Relaxed structures: Cd3Mo on amorphous HfO2

The learned potential PET-MAD made the oxide and the electrode by melting and quenching. DFT then relaxed the atoms toward forces of 0.1 eV/Å.

A periodic stack of oxide and electrode (Cd45Hf42Mo15O84), relaxed in r2SCAN:
186
Lattice="10.5 0 0 0 10.5 0 0 0 27.1943" pbc="T T T"
O 8.619 3.269 0.114
Hf 3.672 5.896 0.121
Hf 5.162 0.331 0.326
O 0.999 2.36 0.827
O 6.731 9.388 0.84
Hf 6.65 7.238 0.971
O 10.391 7.938 1.127
O 8.769 0.979 1.538
O 0.349 4.85 1.538
O 5.283 5.879 1.528
O 3.142 4.479 1.608
O 2.901 7.051 1.677
O 1.575 10.059 1.731
O 4.343 9.666 1.777
Hf 10.073 9.852 1.901
O 5.742 1.34 2.079
O 8.271 6.641 2.217
Hf 1.675 3.417 2.455
Hf 10.23 6.439 2.529
Hf 2.824 8.86 2.75
O 6.236 7.861 2.91
Hf 6.505 9.854 2.909
Hf 4.001 5.671 3.101
O 8.571 9.101 3.134
Hf 8.806 2.108 3.307
O 2.681 1.904 3.396
O 10.234 0.48 3.63
O 0.932 7.786 3.557
Hf 4.676 1.957 3.651
O 0.065 3.181 3.662
O 5.021 3.994 3.718
O 7.525 0.822 4.114
O 7.729 3.6 4.121
O 2.275 4.845 4.055
O 4.944 0.011 4.216
Hf 7.819 7.333 4.23
O 3.824 7.429 4.169
O 9.393 5.848 4.335
O 2.171 9.825 4.562
Hf 1.163 1.176 4.965
O 6.965 9.095 5.069
O 6.28 6.305 5.17
Hf 8.853 10.226 5.348
O 9.584 1.96 5.487
Hf 9.382 4.101 5.506
Hf 6.154 4.173 5.505
O 9.434 8.235 5.479
Hf 1.002 8.389 5.472
O 5.46 2.172 5.599
Hf 5.84 0.056 6.042
O 2.207 2.574 5.964
Hf 2.292 4.52 6.05
Hf 4.498 7.216 6.061
O 4.286 5.083 6.191
O 0.338 10.239 6.208
O 2.359 7.149 6.423
O 7.793 4.333 6.647
O 0.418 4.746 6.566
O 4.78 9.058 6.753
O 7.666 0.267 6.887
Cd 3.326 1.896 8.466
Cd 8.775 0.922 8.74
Cd 2.207 7.42 8.789
Cd 6.803 8.459 8.925
Cd 0.443 2.869 9.017
Cd 1.178 10.466 8.976
Cd 7.882 5.578 9.12
Cd 4.965 6.244 9.142
Cd 9.626 8.358 9.444
Cd 5.597 3.361 9.899
Cd 2.747 4.394 9.913
Cd 3.852 9.745 10.021
Cd 0.152 5.994 10.579
Cd 6.362 0.497 10.968
Cd 8.325 2.599 11.108
Mo 1.435 8.642 11.331
Mo 3.131 6.848 11.447
Cd 9.542 10.416 11.508
Cd 3.653 1.694 11.597
Cd 5.727 5.505 11.941
Cd 5.764 8.342 11.853
Cd 0.564 3.4 11.979
Cd 8.709 5.038 12.562
Cd 6.073 2.879 12.899
Mo 3.291 4.228 12.945
Mo 3.36 9.512 12.888
Cd 1.168 0.805 13.081
Mo 1.522 6.061 13.124
Cd 9.654 7.89 13.066
Cd 7.555 10.034 13.536
Mo 4.1 6.994 13.955
Cd 7.096 7.021 14.066
Cd 9.284 2.329 14.335
Mo 1.721 8.396 14.338
Mo 3.685 1.633 14.452
Mo 1.701 3.247 14.672
Mo 4.867 9.251 14.954
Mo 4.629 4.289 15.118
Cd 10.104 5.529 15.238
Cd 9.982 10.117 15.32
Cd 6.482 1.532 15.385
Cd 7.499 4.395 15.472
Mo 2.521 5.691 15.585
Mo 2.373 10.461 15.707
Cd 5.731 6.734 16.507
Cd 7.282 9.327 16.495
Mo 3.31 8.276 16.629
Mo 3.292 2.842 16.671
Cd 4.652 0.384 17.4
Cd 0.576 1.581 17.392
Cd 0.861 7.24 17.444
Cd 8.536 6.758 17.458
Cd 0.981 4.325 17.606
Cd 5.938 3.293 17.758
Cd 3.723 5.4 18.117
Cd 8.789 3.599 18.296
Cd 9.508 9.517 18.343
Cd 1.806 9.768 18.669
Cd 6.518 5.632 19.257
Cd 4.33 8.202 19.255
O 5.47 1.679 20.088
O 8.284 0.178 20.413
Hf 4.208 3.119 20.401
O 0.041 5.396 20.805
O 5.722 9.18 20.783
O 2.874 4.714 20.942
Hf 1.083 3.761 21.132
O 7.502 6.71 21.064
O 4.838 6.82 21.112
Hf 6.495 0.432 21.209
Hf 10.038 0.223 21.275
O 2.751 2.151 21.378
O 10.282 2.22 21.484
O 1.516 10.139 21.748
O 5.263 4.133 21.881
Hf 9.191 6.224 21.947
O 9.821 8.605 22.04
Hf 6.244 7.841 22.199
Hf 3.885 5.736 22.416
O 7.226 1.809 22.602
O 8.617 4.321 22.59
O 4.903 0.669 22.81
Hf 1.244 8.404 22.84
Hf 2.959 0.674 22.852
O 2.155 6.616 22.894
O 7.029 9.678 23.046
Hf 6.764 3.66 23.091
O 0.94 3.801 23.139
O 9.634 0.536 23.265
Hf 9.733 2.623 23.629
O 7.9 7.265 23.565
O 2.987 9.236 23.571
O 10.316 6.516 23.662
O 4.892 7.261 23.69
Hf 8.861 9.135 24.026
O 3.351 4.575 24.069
Hf 6.402 0.815 24.404
O 5.451 2.724 24.54
Hf 1.365 5.373 24.496
O 0.438 9.005 24.508
O 2.477 1.504 24.623
O 6.99 4.931 24.637
O 7.978 2.504 24.82
O 9.864 4.326 24.988
Hf 8.689 6.143 25.175
Hf 3.958 8.387 25.194
O 7.997 10.41 25.332
Hf 3.643 3.098 25.43
O 5.103 10.076 25.525
O 10.479 1.959 25.681
O 2.493 6.902 25.739
O 9.04 8.03 25.791
O 2.011 4.179 26.17
Hf 6.83 3.809 26.293
O 0.143 6.091 26.283
O 2.338 9.421 26.327
Hf 0.576 8.134 26.421
Hf 1.629 0.806 26.631
O 4.846 4.266 26.619
Hf 8.726 1.235 26.676
O 6.566 1.622 26.664
O 4.98 7.383 26.692
Hf 0.041 3.917 26.916
O 7.554 5.771 26.886
O 3.542 1.545 27
O 10.29 10.238 27.01

A periodic stack of oxide and electrode (Cd45Hf42Mo15O84), relaxed in r2SCAN:
186
Lattice="10.5 0 0 0 10.5 0 0 0 26.835" pbc="T T T"
O 4.588 1.102 0.123
O 6.537 8.942 0.137
O 9.217 8.122 0.331
Hf 7.446 0.22 0.389
O 1.086 5.562 0.734
O 7.009 2.158 0.805
Hf 2.502 7.358 0.82
O 3.654 9.086 1.07
O 4.511 3.378 1.379
O 2.445 1.208 1.543
O 8.992 0.104 1.66
O 9.4 3.39 1.784
O 4.178 6.581 1.765
O 6.94 7.135 1.768
Hf 0.348 1.413 1.893
Hf 5.394 8.442 1.864
O 1.182 7.728 2.139
Hf 4.348 1.435 2.167
O 6.171 10.347 2.2
O 6.51 4.711 2.346
Hf 9.895 8.533 2.322
Hf 0.125 4.912 2.397
O 9.249 6.413 2.613
O 1.084 3.079 2.842
Hf 7.654 3.138 2.807
Hf 4.408 4.83 2.799
O 0.627 10.314 3.056
O 2.406 5.319 3.39
Hf 7.287 6.308 3.604
O 3.656 0.271 3.696
O 6.129 1.892 3.662
O 8.445 8.839 3.73
O 3.725 2.924 3.833
O 5.71 8.028 3.874
Hf 7.471 0.114 4.003
O 8.824 1.678 4.025
O 8.111 4.449 4.275
O 0.386 8.114 4.401
O 0.262 4.973 4.523
O 5.397 5.374 4.495
Hf 1.941 3.501 4.615
Hf 1.873 9.928 4.679
O 2.923 8.104 4.887
Hf 1.619 6.506 5.034
Hf 4.623 1.373 5.231
O 1.422 1.628 5.163
O 8.209 6.863 5.345
O 5.975 10.359 5.352
Hf 4.758 8.622 5.577
Hf 9.426 8.473 5.748
Hf 9.962 1.313 5.835
O 8.519 10.33 5.776
O 2.646 4.977 5.99
Hf 9.08 5.074 6.039
O 0.478 9.971 6.135
O 3.483 10.337 6.111
O 4.801 3.006 6.33
O 9.866 3.213 6.465
Hf 5.216 5.032 6.477
O 0.107 6.644 6.502
O 4.975 7.052 6.669
O 7.123 4.912 6.939
Cd 2.347 4.554 8.316
Cd 8.856 0.649 8.529
Mo 10.121 5.997 8.525
Cd 3.163 10.193 8.46
Cd 4.493 2.413 8.629
Mo 9.707 3.464 8.72
Cd 8.174 8.3 8.7
Cd 6.095 10.418 8.836
Mo 7.827 5.327 8.939
Cd 4.756 7.953 9.292
Cd 4.956 5.089 9.702
Cd 0.443 9.602 9.789
Cd 1.965 1.844 9.948
Cd 7.112 2.611 10.019
Cd 1.915 7.08 9.955
Mo 0.647 4.332 10.532
Mo 9.545 6.791 10.886
Mo 6.971 6.796 10.968
Cd 9.871 1.649 11.213
Cd 2.997 9.825 11.377
Cd 4.725 1.558 11.55
Mo 8.88 4.457 11.549
Cd 8.539 9.394 11.573
Cd 5.729 9.348 11.846
Cd 3.845 6.758 11.905
Cd 3.036 3.823 12.05
Cd 5.872 4.48 12.507
Mo 0.758 8.596 12.585
Mo 0.892 6.078 12.706
Cd 7.305 1.482 12.793
Mo 8.237 6.362 13.165
Cd 0.581 3.147 13.423
Cd 9.909 0.41 13.913
Cd 2.214 0.571 13.888
Cd 5.471 7.15 14.096
Mo 2.558 8.129 14.256
Cd 7.426 9.159 14.353
Cd 4.095 2.651 14.529
Cd 7.829 3.807 14.535
Mo 2.813 5.689 14.531
Mo 10.149 8.037 14.648
Mo 10.201 5.494 14.824
Cd 4.681 10.076 14.868
Cd 6.72 1.397 15.776
Cd 5.163 4.887 15.973
Cd 7.737 6.694 16.025
Cd 9.853 2.494 16.088
Mo 1.334 6.825 16.228
Cd 1.981 3.91 16.508
Cd 1.214 9.651 16.554
Cd 8.951 10.202 16.566
Cd 4.096 7.499 16.834
Cd 4.451 2.367 17.472
Cd 6.458 9.258 17.533
Cd 7.271 3.989 17.648
Cd 9.845 5.192 17.699
Cd 1.494 1.563 17.952
Cd 3.658 10.111 17.979
Cd 1.857 6.191 18.836
Cd 6.027 6.532 18.995
O 8.872 2.471 19.984
O 6.756 10.211 20.056
O 1.702 2.33 20.187
Hf 3.55 1.712 20.532
O 5.479 2.466 20.506
Hf 8.411 4.552 20.514
O 4.689 7.846 20.701
Hf 7.296 1.485 20.808
O 0.363 0.085 20.93
O 4.9 5.195 20.853
O 2.057 5.814 20.983
O 7.566 6.309 20.951
Hf 0.011 2.037 21.233
O 10.235 4.348 21.214
O 3.725 10.444 21.236
Hf 5.469 9.541 21.382
O 9.862 7.449 21.598
Hf 3.712 6.548 21.808
O 7.381 3.521 21.922
Hf 5.361 3.849 22.14
Hf 0.243 9.191 22.229
O 8.8 1.178 22.255
Hf 0.493 5.902 22.262
O 3.68 2.577 22.381
O 6.261 0.743 22.46
O 1.863 7.874 22.519
Hf 7.999 7.244 22.713
O 6.339 8.543 22.955
O 0.864 2.258 23.075
O 3.842 4.888 23.188
O 9.036 5.574 23.311
O 8.995 9.04 23.264
O 6.333 5.484 23.547
O 4.15 7.376 23.733
O 1.386 4.968 23.774
Hf 7.587 1.194 23.929
Hf 2.533 3.224 23.95
O 0.76 9.873 24.133
O 6.359 2.802 24.443
O 8.941 2.686 24.538
Hf 7.851 4.391 24.506
Hf 2.34 8.156 24.517
O 0.334 7.21 24.623
Hf 4.68 5.647 24.92
Hf 5.681 8.819 24.922
O 2.396 1.463 25.036
Hf 0.198 1.571 24.96
O 7.854 7.714 24.954
O 3.784 9.508 25.114
O 6.461 0.164 25.233
Hf 9.701 8.801 25.258
O 8.939 0.273 25.483
O 3.899 3.814 25.48
O 0.814 3.393 25.604
Hf 0.524 5.349 25.661
O 2.727 6.471 25.723
O 8.981 5.362 26.015
O 5.507 7.104 26.021
O 6.444 4.803 26.109
Hf 5.45 2.89 26.413
O 1.571 8.816 26.38
Hf 2.678 0.179 26.578
Hf 7.514 6.757 26.722
O 0.602 0.817 26.825

A periodic stack of oxide and electrode (Cd45Hf42Mo15O84), relaxed in r2SCAN:
186
Lattice="10.5 0 0 0 10.5 0 0 0 26.9709" pbc="T T T"
O 5.86 0.833 0.007
Hf 8.075 6.818 -0.001
O 0.553 0.601 0.208
Hf 0.697 4.365 0.372
O 7.446 2.955 0.533
Hf 5.877 9.435 0.746
O 9.529 5.77 0.971
O 3.154 1.105 1.131
O 9.934 3.028 1.233
O 1.617 6.043 1.222
O 6.964 5.548 1.287
O 4.679 3.061 1.448
O 4.171 6.202 1.534
O 7.207 7.997 1.535
Hf 9.814 0.914 1.703
Hf 6.269 1.858 1.737
O 9.689 9.253 1.699
O 2.173 3.677 1.828
Hf 0.636 7.851 1.806
O 7.319 0.013 1.906
O 2.108 9.2 1.929
Hf 8.367 4.234 1.991
O 4.885 8.744 2.396
O 0.974 1.166 2.712
Hf 5.882 6.656 2.651
Hf 3.111 2.1 2.893
O 7.938 2.396 3.029
Hf 2.875 5.318 2.954
Hf 8.152 9.132 3.231
O 5.107 1.365 3.348
O 1.905 7.203 3.39
O 9.538 4.765 3.584
Hf 3.265 8.785 3.641
O 9.444 0.201 3.789
O 6.834 5.019 3.767
O 9.706 7.592 3.783
O 3.847 3.816 3.991
O 7.108 7.612 4.04
O 3.047 0.293 4.095
O 4.352 6.611 4.131
Hf 0.874 0.59 4.609
O 1.692 2.539 4.619
O 1.641 5.131 4.692
Hf 8.431 6.162 4.698
O 7.085 10.353 4.692
Hf 8.15 1.593 4.862
O 1.301 9.133 4.941
Hf 5.04 0.491 5.17
Hf 0.998 7.109 5.262
O 4.538 8.98 5.291
Hf 10.495 3.883 5.367
O 10.013 1.805 5.644
O 6.348 2.153 5.633
O 8.369 3.784 5.638
Hf 6.344 4.17 5.683
Hf 2.951 3.556 5.944
O 9.98 5.97 6.001
O 3.818 1.791 6.209
O 6.887 6.183 6.187
Hf 4.599 7.08 6.23
O 4.524 4.843 6.442
O 2.646 7.117 6.362
O 1.206 3.773 6.928
Cd 6.098 9.257 8.004
Cd 5.039 1.515 8.195
Mo 7.088 6.42 8.291
Cd 9.622 9.159 8.345
Cd 7.736 3.507 8.491
Mo 5.11 4.645 8.599
Cd 2.918 8.566 8.765
Cd 0.113 2.99 8.896
Cd 1.398 0.449 9.066
Cd 7.634 0.691 9.465
Cd 2.428 5.738 9.6
Mo 5.122 6.922 9.581
Cd 2.926 2.915 9.723
Cd 9.961 5.445 10.207
Mo 7.843 8.016 10.254
Mo 5.694 2.934 10.574
Cd 4.631 10.243 10.632
Mo 7.207 5.305 10.831
Cd 0.444 7.992 10.831
Mo 8.445 2.938 11.214
Cd 9.65 0.014 11.355
Mo 4.687 5.045 11.53
Mo 3.367 7.626 11.715
Cd 0.774 2.378 11.89
Mo 5.896 7.874 11.931
Cd 1.874 10.105 12.185
Cd 6.942 0.198 12.323
Cd 3.76 2.016 12.421
Cd 1.88 5.042 12.47
Mo 8.631 6.848 12.488
Mo 6.632 3.154 12.92
Mo 9.253 4.495 12.995
Mo 6.45 5.713 13.532
Cd 4.309 9.706 13.626
Cd 0.958 7.366 13.831
Mo 4.009 6.828 13.9
Cd 8.991 1.657 13.957
Cd 9.181 9.294 14.145
Cd 4.196 3.986 14.441
Cd 0.956 3.332 14.686
Cd 6.498 8.321 14.826
Cd 2.568 1.01 14.913
Cd 5.909 1.296 15.024
Cd 8.866 6.455 15.287
Cd 7.695 3.804 15.559
Cd 3.101 8.575 16.041
Cd 2.289 5.757 16.06
Cd 5.496 5.725 16.404
Cd 7.534 10.043 16.838
Cd 9.28 1.79 16.984
Cd 10.303 4.576 17.031
Cd 1.585 2.093 17.424
Cd 4.147 0.427 17.456
Cd 6.245 2.351 17.814
Cd 3.761 3.905 18.122
Cd 5.309 8.15 18.078
Cd 0.701 7.161 18.201
Cd 10.006 9.782 18.384
Cd 8.134 7.467 18.543
Cd 7.757 4.601 18.624
O 3.534 4.128 20.417
O 3.292 7.635 20.444
O 0.286 6.482 20.557
O 0.444 2.782 20.745
O 0.05 9.859 20.731
O 5.802 6.01 20.787
O 8.28 7.972 21.098
O 5.911 2.561 21.255
Hf 3.76 5.926 21.342
Hf 0.293 4.636 21.426
O 5.544 9.583 21.44
Hf 10.295 1.111 21.621
Hf 6.839 4.397 21.59
O 2.779 0.637 21.737
O 8.36 1.153 21.732
Hf 10.223 8.046 21.688
Hf 6.512 7.681 21.806
Hf 3.332 9.076 21.83
Hf 3.906 2.756 21.908
O 8.813 4.59 21.886
Hf 6.423 0.782 22.237
O 2.091 5.309 22.372
O 1.562 8.488 22.681
O 4.798 4.501 22.765
O 4.495 7.383 22.777
O 7.005 5.977 23.059
O 4.747 1.41 23.165
O 0.188 3.945 23.348
O 10.071 6.668 23.372
O 0.556 1.261 23.484
O 9.627 9.259 23.533
O 2.75 2.936 23.607
O 6.731 8.623 23.615
Hf 2.66 0.819 23.838
O 7.192 3.545 23.778
O 3.769 9.571 23.818
Hf 9.003 4.885 24.043
O 7.083 0.658 24.166
Hf 1.783 4.679 24.325
Hf 5.815 4.925 24.522
Hf 5.002 8.273 24.636
Hf 0.641 8.051 24.672
O 2.245 6.739 24.81
Hf 8.175 9.47 24.828
O 1.399 10.014 25.061
O 9.086 2.975 25.231
Hf 10.439 1.502 25.399
Hf 7.211 2.19 25.538
O 7.607 5.547 25.535
O 4.823 6.432 25.478
O 5.332 3.291 25.641
O 0.14 5.217 25.55
O 3.359 1.033 25.703
O 9.319 8.015 25.846
O 1.327 2.856 26.011
O 8.692 0.57 26.078
O 6.67 8.531 26.085
O 2.86 4.681 26.261
O 4.058 8.751 26.594
Hf 3.627 2.749 26.74
Hf 3.08 6.699 26.736
O 1.388 8.105 26.796
Hf 2.352 10.117 26.95

A periodic stack of oxide and electrode (Cd45Hf42Mo15O84), relaxed in r2SCAN:
186
Lattice="10.5 0 0 0 10.5 0 0 0 27.0312" pbc="T T T"
O 9.63 0.829 0.095
O 9.103 8.821 0.096
Hf 5.561 5.034 0.23
O 4.82 1.076 0.313
Hf 3.161 7.718 0.261
Hf 3.203 2.586 0.494
Hf 7.383 7.742 0.723
O 1.274 1.939 0.769
O 7.265 0.325 1.088
O 9.093 6.494 1.078
O 9.006 3.425 1.185
O 1.393 7.075 1.336
O 3.172 9.509 1.415
O 3.958 6.272 1.569
Hf 7.155 2.423 1.682
O 5.271 3.496 1.679
O 5.627 8.37 1.706
O 6.732 5.955 1.832
O 0.719 10.057 1.813
Hf 5.092 10.37 1.869
O 2.747 4.032 1.978
Hf 9.225 10.172 2.014
O 3.386 1.547 2.421
Hf 8.838 5.07 2.427
O 8.102 8.544 2.562
Hf 2.004 5.827 2.77
O 0.26 4.557 2.91
O 8.716 1.327 2.954
Hf 2.173 0.091 3.142
O 5.92 1.42 3.08
Hf 5.267 6.624 3.119
O 7.51 3.728 3.193
Hf 4.144 3.326 3.417
O 4.305 10.073 3.787
O 3.384 6.93 4.039
O 1.095 1.524 4.114
O 9.738 9.67 4.143
O 5.435 4.879 4.175
O 8.443 6.06 4.258
O 2.607 4.445 4.445
O 0.834 6.541 4.405
Hf 0.75 3.415 4.52
Hf 7.868 8.396 4.519
O 5.895 7.856 4.607
O 2.069 9.409 4.898
Hf 8.883 1.142 4.986
O 9.339 3.165 5.011
O 7.326 10.219 5.024
Hf 5.558 0.892 5.084
O 4.259 2.352 5.149
Hf 7.233 4.136 5.209
Hf 4.015 8.668 5.322
O 7.112 2.159 5.622
Hf 2.302 6.06 5.9
Hf 9.78 6.084 5.912
Hf 0.264 9.179 5.852
O 9.043 8.006 6.079
O 0.705 4.641 6.21
O 4.784 10.091 6.421
O 10.03 0.369 6.462
O 8.225 5.075 6.676
O 3.624 7.339 6.71
O 0.859 7.319 6.78
Cd 4.671 4.009 7.227
Cd 7.278 4.091 8.539
Cd 2.272 4.584 8.6
Cd 4.357 10.076 8.798
Cd 4.401 6.917 8.863
Cd 2.674 1.865 9.09
Cd 1.168 7.184 9.217
Cd 9.963 1.979 9.472
Cd 6.681 8.71 9.761
Cd 1.277 10.007 9.783
Cd 5.565 1.977 9.901
Cd 10.158 4.814 10.101
Cd 9.424 8.521 10.633
Cd 5.224 4.9 10.69
Cd 7.798 6.231 10.868
Cd 8.009 0.473 11.063
Mo 7.79 3.325 11.186
Cd 3.297 8.153 11.21
Cd 2.276 3.739 11.352
Cd 2.624 0.84 12.127
Cd 5.436 10.318 12.105
Cd 10.292 1.675 12.579
Mo 4.801 2.79 12.744
Cd 0.806 9.107 12.697
Cd 9.826 4.349 13.033
Cd 6.001 7.494 12.959
Mo 6.918 4.613 13.16
Cd 4.002 5.543 13.24
Cd 1.417 6.342 13.168
Cd 8.978 7.289 13.536
Cd 7.259 1.657 13.793
Mo 3.596 8.998 13.909
Mo 2.437 3.165 14.111
Mo 4.342 0.936 14.535
Cd 9.207 10.218 14.545
Cd 1.51 0.444 14.944
Mo 5.319 3.718 14.985
Cd 6.183 9.293 15.386
Mo 10.395 5.705 15.5
Mo 1.163 7.998 15.602
Cd 6.709 6.301 15.686
Mo 3.854 7.182 15.652
Cd 8.154 3.72 15.779
Mo 2.276 5.175 15.827
Cd 0.304 2.911 16.015
Mo 3.419 2.44 16.314
Cd 8.84 8.208 16.465
Cd 6.227 1.508 16.721
Cd 3.517 9.786 16.904
Cd 8.946 0.875 17.397
Cd 4.663 4.834 17.6
Mo 0.174 6.35 17.849
Cd 1.448 1.076 17.936
Mo 2.735 7.095 17.863
Mo 0.768 8.654 18.08
Cd 5.475 7.613 18.272
Cd 1.822 4.021 18.551
Cd 8.101 6.969 18.851
Cd 4.19 2.107 19.011
Cd 9.537 4.316 19.535
O 8.975 1.935 19.748
O 0.1 9.345 20.045
Hf 10.437 0.736 20.479
O 5.54 2.554 20.774
Hf 7.448 2.093 21.096
O 7.853 4.078 21.127
O 1.786 6.424 21.108
Hf 0.037 7.561 21.09
O 3.977 8.586 21.144
O 5.759 6.065 21.426
O 8.451 7.91 21.441
O 6.35 0 21.527
O 3.365 4.531 21.451
Hf 3.907 6.659 21.516
O 3.328 1.274 21.712
O 8.883 0.437 21.787
Hf 1.382 4.576 21.993
Hf 7.62 5.928 22.044
O 9.878 5.844 22.121
Hf 4.438 10.149 22.186
O 0.762 1.217 22.265
Hf 4.392 3.042 22.35
Hf 7.583 9.343 22.649
O 0.727 8.463 22.658
O 7.655 2.225 23.092
O 10.427 3.515 23.124
Hf 9.617 1.582 23.507
O 2.591 3.308 23.512
O 3.744 7.006 23.547
O 7.02 7.453 23.467
Hf 2.269 1.222 23.718
O 1.497 5.645 23.706
O 2.843 9.765 23.662
O 4.447 1.391 23.827
O 5.367 4.001 23.802
O 5.634 9.491 23.8
O 7.922 4.956 23.886
Hf 9.877 5.234 24.207
Hf 1.808 7.912 24.172
O 8.638 10.211 24.202
Hf 6.983 3.24 24.747
O 10.217 7.205 24.768
O 0.549 1.019 24.916
Hf 5.597 7.591 24.898
Hf 2.964 4.856 25.089
O 9.046 2.713 25.227
Hf 4.809 0.229 25.431
O 6.622 1.258 25.435
O 2.848 0.977 25.876
O 4.12 8.79 25.872
O 4.392 6.219 25.989
O 2.017 6.516 25.958
Hf 8.036 10.478 26.089
O 1.784 3.697 26.184
O 10.127 5.06 26.22
O 1.384 8.787 26.151
O 6.628 9.035 26.17
O 4.271 3.752 26.269
O 6.776 6.487 26.281
Hf 1.116 0.186 26.783
Hf 10.324 3.063 26.768
O 6.91 3.641 26.765
Hf 0.019 7.082 26.751

A periodic stack of oxide and electrode (Cd45Hf42Mo15O84), relaxed in r2SCAN:
186
Lattice="10.5 0 0 0 10.5 0 0 0 27.4186" pbc="T T T"
Hf 6.01 4.008 0.089
Hf 1.014 1.551 0.193
Hf 2.226 4.818 0.171
O 7.783 5.351 0.623
Hf 10.278 8.753 0.659
Hf 7.723 1.261 0.797
O 9.635 2.072 0.796
O 5.77 2.132 1.009
O 0.085 5.034 0.953
O 1.183 10.227 1.11
O 8.934 10.056 1.398
O 1.383 7.812 1.556
O 3.899 9.627 1.825
O 6.748 7.407 1.872
O 1.354 2.597 1.993
O 5.599 4.739 1.964
O 2.421 5.489 1.986
O 6.615 10.268 1.958
O 9.477 7.594 2.142
O 7.767 3.071 2.183
Hf 9.794 3.289 2.513
Hf 7.385 5.574 2.745
Hf 0.693 6.198 2.693
Hf 7.966 8.824 2.826
Hf 2.157 9.242 2.81
O 3.971 1.533 3.012
Hf 5.565 2.988 2.988
O 9.326 5.136 3.19
Hf 5.181 10.425 3.321
O 1.396 0.403 3.713
Hf 2.287 2.446 3.742
O 1.054 4.252 3.984
O 9.378 2.171 4.092
O 1.316 7.769 4.121
O 6.36 1.51 4.188
O 3.981 3.63 4.263
O 6.718 4.245 4.308
O 7.787 6.932 4.295
O 3.761 9.258 4.292
O 9.027 9.709 4.334
O 6.405 9.178 4.474
Hf 10.389 0.643 5.071
Hf 7.634 2.661 5.44
O 1.248 2.194 5.548
O 5.05 6.32 5.568
Hf 4.71 8.21 5.758
Hf 8.643 6.113 5.904
O 9.059 4.061 6.021
Hf 0.81 4.154 6.002
Hf 4.599 4.462 5.959
O 0.172 6.123 6.013
Hf 7.775 9.5 6.033
Hf 1.06 8.002 6.157
O 8.436 0.898 6.288
O 0.571 9.854 6.368
O 2.683 4.511 6.501
O 6.033 3.117 6.577
O 8.977 8.022 6.569
O 2.959 8.044 6.678
O 6.041 9.012 7.032
Cd 5.83 3.287 8.834
Cd 7.563 6.067 8.768
Cd 10.169 4.038 9.07
Cd 2.678 8.412 9.058
Cd 10.356 8.393 9.055
Cd 5.699 8.567 9.319
Cd 2.851 3.193 9.422
Cd 9.437 1.183 9.476
Cd 4.704 5.656 9.667
Cd 3.838 0.37 10.133
Cd 1.707 5.936 10.122
Cd 6.651 1.08 10.308
Cd 8.293 9.314 10.646
Cd 0.714 2.484 11.34
Cd 7.308 3.964 11.378
Cd 9.562 5.947 11.377
Mo 6.792 6.96 11.557
Mo 3.942 7.54 11.62
Cd 4.788 2.491 12.054
Mo 5.68 9.39 12.125
Cd 2.334 4.488 12.516
Cd 1.168 7.684 12.491
Cd 0.062 10.428 12.484
Mo 5.093 5.499 12.651
Cd 2.902 9.936 12.774
Cd 7.852 0.995 13.001
Cd 8.63 8.539 13.427
Cd 9.627 3.504 13.701
Mo 7.825 5.806 13.691
Mo 5.713 7.779 13.943
Cd 1.855 1.762 13.965
Cd 5.099 0.842 14.332
Mo 6.708 3.359 14.323
Cd 3.091 6.463 14.57
Mo 4.136 3.562 14.655
Cd 0.126 6.602 15.019
Mo 5.879 5.466 15.373
Cd 3.559 9.266 15.59
Cd 1.287 4.018 15.709
Cd 7.039 9.829 15.687
Cd 8.668 1.75 15.935
Mo 7.98 7.12 16.026
Cd 9.978 9.391 16.14
Mo 8.506 4.783 16.283
Cd 3.317 1.629 16.584
Mo 5.363 7.312 16.888
Mo 3.995 4.526 17.033
Mo 6.118 3.294 17.076
Cd 2.179 7.193 17.205
Cd 1.782 10 17.767
Mo 6.778 5.393 18.097
Cd 9.847 6.694 18.155
Cd 7.524 8.779 18.399
Cd 4.794 9.892 18.361
Cd 9.215 3.272 18.644
Cd 1.581 4.044 18.634
Cd 9.803 0.387 18.768
Cd 7.043 1.175 19
Cd 4.296 2.502 19.166
Cd 3.938 6.204 19.325
O 6.874 5.471 20.111
O 0.119 6.44 20.303
O 2.665 1.931 20.845
O 9.043 3.966 21.095
Hf 6.795 7.326 21.126
O 4.774 7.259 21.17
Hf 1.758 0.193 21.324
O 7.292 1.589 21.411
Hf 0.329 4.703 21.371
O 1.981 8.62 21.434
O 10.242 10.078 21.406
O 5.076 3.089 21.482
Hf 7.108 3.857 21.493
O 3.844 10.262 21.632
Hf 0.084 7.87 21.702
O 8.591 8.104 21.669
O 6.435 9.469 21.763
Hf 5.462 0.971 22.136
O 2.449 5.075 22.201
Hf 3.113 3.192 22.35
O 0.889 2.963 22.444
Hf 3.815 8.417 22.394
Hf 8.314 10.173 22.378
O 6.901 5.896 22.552
O 0.233 6.095 22.891
O 1.626 0.402 23.336
O 4.178 1.852 23.532
O 7.226 3.615 23.478
O 9.173 1.165 23.611
O 0.096 8.504 23.689
O 6.67 0.67 23.753
O 2.571 7.676 23.982
Hf 0.371 2.004 24.134
O 4.411 5.889 24.101
O 4.757 9.001 24.09
Hf 1.935 5.66 24.196
O 8.189 9.074 24.151
O 2.507 3.574 24.441
Hf 6.354 5.369 24.419
Hf 7.709 2.196 24.89
Hf 1.459 9.426 24.853
O 9.523 3.186 25.033
Hf 9.378 7.479 25.024
O 6.421 7.436 25.069
Hf 6.483 9.61 25.141
O 5.755 3.425 25.411
Hf 3.994 2.422 25.532
O 8.156 5.722 25.498
O 0.183 5.782 25.456
Hf 4.25 7.394 25.498
O 0.665 0.667 25.732
O 5.081 0.673 25.871
O 2.703 6.135 26.156
O 0.349 8.402 26.151
O 2.982 9.039 26.189
O 7.633 0.55 26.3
Hf 9.513 4.49 26.626
O 5.468 5.834 26.62
O 0.997 3.401 26.694
O 7.775 3.101 26.8
O 8.563 8.096 26.806
O 5.499 8.712 26.899
O 2.952 1.346 26.993
O 3.884 3.75 27.199
Hf 6.926 7.078 27.28
Hf 4.075 10.203 27.319
